Relaxed structures from a DFT study of Be on Ga's site next to interstitial H in GaAs (F-43m)

They can include metastable forms, forms that only their symmetry keeps from distorting, and reference structures, such as a clean host or a free molecule. Many lattices were held, and may come from another functional. Learned potentials proposed many of the starting structures, and made any amorphous part.

A supercell with the defect (32 As, 1 Be, 31 Ga and 1 H atoms), relaxed in r2SCAN:
65
Lattice="0 0 -11.3358 11.3362 0 0 0 -11.3362 0" pbc="T T T"
Ga 2.844 -2.823 -11.329
H 6.328 -10.49 -10.675
As 4.295 -1.365 -10.001
As 1.409 -9.928 -9.928
As 4.241 -7.093 -9.938
As 9.956 -7.047 -9.904
As 7.075 -4.254 -9.929
As 1.43 -4.24 -9.918
As 9.916 -1.439 -9.936
As 7.268 -9.732 -9.735
Ga 2.852 -0.012 -8.55
Ga 0.014 -8.505 -8.501
Ga 2.831 -5.675 -8.509
Ga 8.503 -5.643 -8.501
Ga 0.007 -2.831 -8.501
Ga 5.641 -2.819 -8.549
Ga 5.634 -8.423 -8.433
Ga 8.555 -0.061 -8.449
As 4.245 -9.931 -7.095
As 9.938 -9.919 -7.066
As 1.426 -7.092 -7.078
As 4.253 -4.25 -7.101
As 9.926 -4.243 -7.077
As 1.43 -1.409 -7.097
As 7.067 -1.438 -7.088
As 7.099 -7.047 -7.048
Ga 2.842 -8.51 -5.662
Ga 8.503 -8.504 -5.655
Ga 0.001 -5.673 -5.667
Ga 2.83 -2.843 -5.681
Ga 8.502 -2.83 -5.661
Ga 0.018 -0.006 -5.651
Ga 5.658 -0.009 -5.672
Ga 5.66 -5.645 -5.645
As 7.077 -9.928 -4.259
As 1.416 -4.256 -4.252
As 4.244 -1.43 -4.258
As 1.43 -9.923 -4.237
As 4.263 -7.103 -4.236
As 9.926 -7.092 -4.242
As 7.086 -4.239 -4.238
As 9.907 -1.408 -4.238
Ga 5.648 -8.559 -2.811
Ga 0.005 -8.511 -2.826
Ga 2.829 -5.683 -2.839
Ga 8.495 -5.675 -2.837
Ga 5.675 -2.823 -2.824
Ga 11.323 -2.843 -2.839
Ga 2.845 -0.004 -2.822
Ga 8.454 -0.012 -2.815
As 4.311 -10.02 -1.357
As 9.909 -9.931 -1.421
As 1.431 -7.104 -1.406
As 7.067 -7.093 -1.427
As 4.239 -4.252 -1.429
As 9.903 -4.25 -1.416
As 1.41 -1.43 -1.424
As 7.004 -1.365 -1.373
Be 5.404 -0.297 -0.264
Ga 2.857 -8.559 -0.02
Ga 8.57 -8.423 -0.032
Ga 5.656 -5.665 -0.012
Ga 0.023 -5.646 -0.008
Ga 8.455 -2.819 -0.027
Ga 11.331 -0.009 -0.009

A supercell with the defect (32 As, 1 Be, 31 Ga and 1 H atoms), relaxed in HSE06:
65
Lattice="0 0 -11.3358 11.3362 0 0 0 -11.3362 0" pbc="T T T"
Ga 2.844 -2.824 -11.33
H 6.328 -10.496 -10.677
As 4.296 -1.365 -10.004
As 1.409 -9.927 -9.926
As 4.24 -7.092 -9.937
As 9.955 -7.048 -9.905
As 7.076 -4.254 -9.928
As 1.43 -4.239 -9.917
As 9.915 -1.438 -9.937
As 7.265 -9.733 -9.739
Ga 5.64 -2.82 -8.55
Ga 2.854 -0.013 -8.551
Ga 0.012 -8.504 -8.501
Ga 2.832 -5.673 -8.507
Ga 8.503 -5.644 -8.501
Ga 0.005 -2.832 -8.502
Ga 8.554 -0.061 -8.45
Ga 5.633 -8.424 -8.433
As 4.245 -9.932 -7.094
As 9.936 -9.918 -7.068
As 1.425 -7.091 -7.078
As 4.253 -4.25 -7.099
As 9.926 -4.243 -7.078
As 1.43 -1.409 -7.099
As 7.066 -1.437 -7.089
As 7.099 -7.048 -7.049
Ga 2.841 -8.51 -5.663
Ga 8.504 -8.504 -5.655
Ga 0.002 -5.671 -5.666
Ga 2.83 -2.841 -5.68
Ga 8.502 -2.831 -5.662
Ga 0.017 -0.006 -5.652
Ga 5.661 -0.008 -5.67
Ga 5.662 -5.647 -5.644
As 7.077 -9.927 -4.259
As 1.416 -4.255 -4.252
As 4.244 -1.429 -4.257
As 1.429 -9.923 -4.239
As 4.262 -7.104 -4.236
As 9.925 -7.091 -4.243
As 7.087 -4.239 -4.238
As 9.906 -1.408 -4.238
Ga 5.648 -8.56 -2.809
Ga 0.005 -8.51 -2.827
Ga 2.83 -5.683 -2.838
Ga 8.498 -5.673 -2.836
Ga 5.673 -2.824 -2.824
Ga 11.324 -2.841 -2.838
Ga 2.845 -0.003 -2.822
Ga 8.453 -0.012 -2.814
As 4.313 -10.024 -1.355
As 9.909 -9.931 -1.422
As 1.432 -7.104 -1.406
As 7.067 -7.092 -1.428
As 4.24 -4.253 -1.427
As 9.905 -4.249 -1.415
As 1.41 -1.428 -1.423
As 7 -1.365 -1.372
Be 5.405 -0.297 -0.263
Ga 2.859 -8.56 -0.02
Ga 8.57 -8.423 -0.034
Ga 5.659 -5.666 -0.009
Ga 0.024 -5.647 -0.007
Ga 8.454 -2.82 -0.028
Ga 11.333 -0.007 -0.007

A supercell with the defect (32 As, 1 Be, 31 Ga and 1 H atoms), relaxed in PBEsol:
65
Lattice="0 0 -11.3358 11.3362 0 0 0 -11.3362 0" pbc="T T T"
Ga 2.851 -2.821 -11.325
H 6.252 -10.393 -10.752
As 4.3 -1.361 -9.997
As 1.412 -9.927 -9.924
As 4.238 -7.091 -9.939
As 9.958 -7.046 -9.903
As 7.075 -4.253 -9.928
As 1.435 -4.236 -9.914
As 9.917 -1.445 -9.943
As 7.255 -9.729 -9.749
Ga 0.007 -8.51 -8.5
Ga 2.827 -5.68 -8.504
Ga 8.503 -5.644 -8.501
Ga 0.007 -2.831 -8.5
Ga 5.634 -2.827 -8.545
Ga 8.534 -0.077 -8.469
Ga 2.855 -0.013 -8.546
Ga 5.633 -8.419 -8.431
As 4.246 -9.931 -7.092
As 9.922 -9.93 -7.082
As 1.419 -7.097 -7.075
As 4.252 -4.261 -7.096
As 9.926 -4.243 -7.077
As 1.432 -1.41 -7.095
As 7.06 -1.444 -7.086
As 7.101 -7.046 -7.046
Ga 2.841 -8.51 -5.66
Ga 8.504 -8.509 -5.661
Ga 0.002 -5.67 -5.666
Ga 2.834 -2.844 -5.679
Ga 8.504 -2.83 -5.661
Ga 0.013 -0.007 -5.656
Ga 5.662 -0.005 -5.668
Ga 5.665 -5.648 -5.637
As 7.08 -9.926 -4.255
As 1.418 -4.255 -4.25
As 4.249 -1.432 -4.256
As 1.43 -9.926 -4.238
As 4.264 -7.106 -4.233
As 9.928 -7.096 -4.249
As 7.089 -4.236 -4.233
As 9.909 -1.409 -4.236
Ga 5.646 -8.562 -2.806
Ga 0.007 -8.51 -2.827
Ga 2.831 -5.683 -2.837
Ga 8.499 -5.68 -2.841
Ga 5.678 -2.821 -2.816
Ga 11.325 -2.844 -2.835
Ga 2.847 -0.011 -2.821
Ga 8.458 -0.012 -2.813
As 9.912 -9.931 -1.422
As 1.435 -7.106 -1.405
As 7.065 -7.091 -1.429
As 4.241 -4.252 -1.427
As 9.908 -4.261 -1.417
As 1.412 -1.433 -1.419
As 7.007 -1.361 -1.368
As 4.319 -10.035 -1.349
Be 5.437 -0.286 -0.232
Ga 2.861 -8.563 -0.021
Ga 8.573 -8.419 -0.035
Ga 5.659 -5.665 -0.009
Ga 0.031 -5.647 -0.003
Ga 8.459 -2.828 -0.034
Ga -0.001 -0.007 -0.006

A supercell with the defect (32 As, 1 Be, 31 Ga and 1 H atoms), relaxed in RPBE:
65
Lattice="0 0 -11.3358 11.3362 0 0 0 -11.3362 0" pbc="T T T"
Ga 2.857 -2.814 -11.323
H 6.248 -10.399 -10.756
As 4.313 -1.349 -10.002
As 1.409 -9.924 -9.926
As 4.239 -7.095 -9.943
As 9.958 -7.046 -9.903
As 7.075 -4.253 -9.928
As 1.44 -4.233 -9.912
As 9.921 -1.45 -9.946
As 7.249 -9.742 -9.755
Ga 2.856 -0.011 -8.552
Ga 0.003 -8.51 -8.5
Ga 2.828 -5.685 -8.505
Ga 8.502 -5.643 -8.502
Ga 0.009 -2.83 -8.497
Ga 5.631 -2.826 -8.547
Ga 8.53 -0.091 -8.473
Ga 5.631 -8.421 -8.434
As 4.244 -9.932 -7.093
As 9.917 -9.935 -7.087
As 1.418 -7.098 -7.075
As 4.251 -4.261 -7.097
As 9.926 -4.242 -7.077
As 1.434 -1.405 -7.096
As 7.057 -1.449 -7.082
As 7.101 -7.046 -7.046
Ga 2.842 -8.509 -5.661
Ga 8.504 -8.51 -5.665
Ga 0.002 -5.67 -5.666
Ga 2.832 -2.843 -5.681
Ga 8.506 -2.83 -5.658
Ga 0.012 -0.003 -5.655
Ga 5.66 -0.005 -5.668
Ga 5.665 -5.644 -5.634
As 7.078 -9.924 -4.259
As 1.417 -4.254 -4.251
As 4.249 -1.434 -4.255
As 1.433 -9.925 -4.236
As 4.265 -7.106 -4.231
As 9.929 -7.099 -4.25
As 7.092 -4.234 -4.228
As 9.907 -1.405 -4.234
Ga 5.642 -8.567 -2.804
Ga 0.008 -8.509 -2.826
Ga 2.83 -5.681 -2.838
Ga 8.499 -5.685 -2.84
Ga 5.681 -2.814 -2.81
Ga 11.323 -2.843 -2.835
Ga 2.849 -0.011 -2.819
Ga 8.452 -0.011 -2.812
As 9.911 -9.931 -1.424
As 1.437 -7.106 -1.403
As 7.061 -7.095 -1.429
As 9.907 -4.262 -1.417
As 4.241 -4.249 -1.427
As 1.412 -1.433 -1.419
As 7.002 -1.349 -1.354
As 4.327 -10.046 -1.341
Be 5.451 -0.27 -0.217
Ga 2.864 -8.567 -0.026
Ga 8.571 -8.421 -0.037
Ga 5.658 -5.663 -0.01
Ga 0.034 -5.644 -0.002
Ga 8.457 -2.827 -0.037
Ga 11.335 -0.006 -0.008
